Relaxed surfaces of LiPd7 (Fm-3m)

Miller indices refer to the conventional cell with roughly a = 7.7 Å. A slab's termination, or an adsorbate's site, needn't be the most stable one. Unless it was free, the lattice is the bulk crystal's, which may come from another functional.

A (111) slab (3 Li and 21 Pd atoms, net moment 5.8 μB), relaxed in r2SCAN with the first 8 atoms held:
24
Lattice="5.4846 0 0 -2.7423 4.7498 0 0 0 25.4754" pbc="T T F"
Pd 0 1.583 11.618
Pd 2.742 1.583 11.618
Pd -1.371 3.958 11.618
Pd 1.371 3.958 11.618
Pd 1.371 0.792 13.857
Pd 4.113 0.792 13.857
Li 0 3.167 13.857
Pd 2.742 3.167 13.857
Pd 0 3.167 7.133
Pd 1.361 0.786 7.173
Pd 4.123 0.786 7.173
Pd 2.742 3.178 7.173
Li 0 0 9.361
Pd -1.37 2.376 9.397
Pd 1.37 2.376 9.397
Pd 0 4.748 9.397
Pd 0 0 16.075
Pd 2.742 0.003 16.09
Pd 1.373 2.374 16.09
Pd 4.111 2.374 16.09
Pd 0 1.58 18.318
Pd -1.374 3.96 18.318
Pd 1.374 3.96 18.318
Li 2.742 1.583 18.384

A (100) slab (3 Li and 21 Pd atoms, net moment 5.9 μB), relaxed in r2SCAN with the first 8 atoms held:
24
Lattice="5.4846 0 0 0 5.4846 0 0 0 23.9755" pbc="T T F"
Pd 0 0 11.018
Pd 2.742 0 11.018
Pd 0 2.742 11.018
Li 2.742 2.742 11.018
Pd 1.371 1.371 12.957
Pd 4.113 1.371 12.957
Pd 1.371 4.113 12.957
Pd 4.113 4.113 12.957
Pd 2.742 2.742 7.143
Li 0 0 7.153
Pd 2.742 0 7.18
Pd 0 2.742 7.18
Pd 1.372 1.372 9.082
Pd 4.113 1.372 9.082
Pd 1.372 4.113 9.082
Pd 4.113 4.113 9.082
Li 0 0 14.91
Pd 2.742 0 14.884
Pd 0 2.742 14.884
Pd 2.742 2.742 14.89
Pd 1.357 1.357 16.798
Pd 4.128 1.357 16.798
Pd 1.357 4.128 16.798
Pd 4.128 4.128 16.798

A (110) slab (4 Li and 28 Pd atoms, net moment 7 μB), relaxed in r2SCAN:
32
Lattice="5.4846 0 0 0 7.7564 0 0 0 25.2492" pbc="T T F"
Pd 1.368 1.949 7.291
Pd 4.117 1.949 7.291
Li 0 7.662 8.419
Pd 0 3.93 8.527
Pd 2.742 7.727 8.539
Pd 2.742 3.927 8.564
Pd 1.373 5.825 9.84
Pd 4.112 5.825 9.84
Pd 1.368 1.937 9.922
Pd 4.117 1.937 9.922
Pd 0 7.739 11.24
Pd 0 3.897 11.256
Li 2.742 3.892 11.253
Pd 2.742 7.739 11.263
Pd 1.373 1.937 12.618
Pd 4.112 1.937 12.618
Pd 1.369 5.815 12.631
Pd 4.115 5.815 12.631
Li 0 0.014 13.996
Pd 2.742 0.019 13.993
Pd 0 3.86 13.986
Pd 2.742 3.861 14.009
Pd 1.375 5.815 15.327
Pd 4.11 5.815 15.327
Pd 1.37 1.946 15.409
Pd 4.115 1.946 15.409
Pd 0 0.049 16.685
Pd 2.742 0.052 16.722
Pd 0 3.849 16.711
Li 2.742 3.784 16.831
Pd 1.375 5.827 17.958
Pd 4.11 5.827 17.958

A (331) slab (6 Li and 42 Pd atoms, net moment 11.3 μB), relaxed in r2SCAN with the first 16 atoms held:
48
Lattice="5.4846 0 0 2.7423 11.9534 0 0 0 24.0669" pbc="T T F"
Pd 2.742 3.775 10.699
Pd 5.485 3.775 10.699
Pd 4.113 9.751 10.699
Pd 6.856 9.751 10.699
Li 0 0 11.589
Pd 2.742 0 11.589
Pd 1.371 5.977 11.589
Pd 4.113 5.977 11.589
Pd 1.371 2.202 12.478
Pd 4.113 2.202 12.478
Pd 2.742 8.179 12.478
Pd 5.485 8.179 12.478
Li 2.742 4.404 13.368
Pd 5.485 4.404 13.368
Pd 4.113 10.381 13.368
Pd 6.856 10.381 13.368
Pd 1.376 0.999 7.237
Pd 4.108 0.999 7.237
Pd 2.742 6.938 7.233
Pd 5.485 6.942 7.296
Li 2.742 3.214 7.924
Pd 5.485 3.173 8.045
Pd 4.12 9.122 8.05
Pd 6.849 9.122 8.05
Pd 1.373 5.305 8.902
Pd 4.112 5.305 8.902
Pd 2.742 11.292 8.904
Pd 5.485 11.288 8.874
Pd 1.375 1.564 9.823
Pd 4.109 1.564 9.823
Pd 2.742 7.528 9.829
Li 5.485 7.555 9.812
Pd 2.742 0.637 14.227
Pd 4.111 6.61 14.232
Pd 6.858 6.61 14.232
Pd 5.485 0.651 14.278
Li 5.485 8.808 15.142
Pd 1.372 2.865 15.183
Pd 4.112 2.865 15.183
Pd 2.742 8.853 15.191
Pd 2.742 5.004 16.019
Pd 5.485 5.012 16.041
Pd 4.122 10.984 16.032
Pd 6.847 10.984 16.032
Pd 2.742 1.211 16.797
Pd 4.124 7.221 16.807
Pd 6.845 7.221 16.807
Li 5.485 1.288 16.87
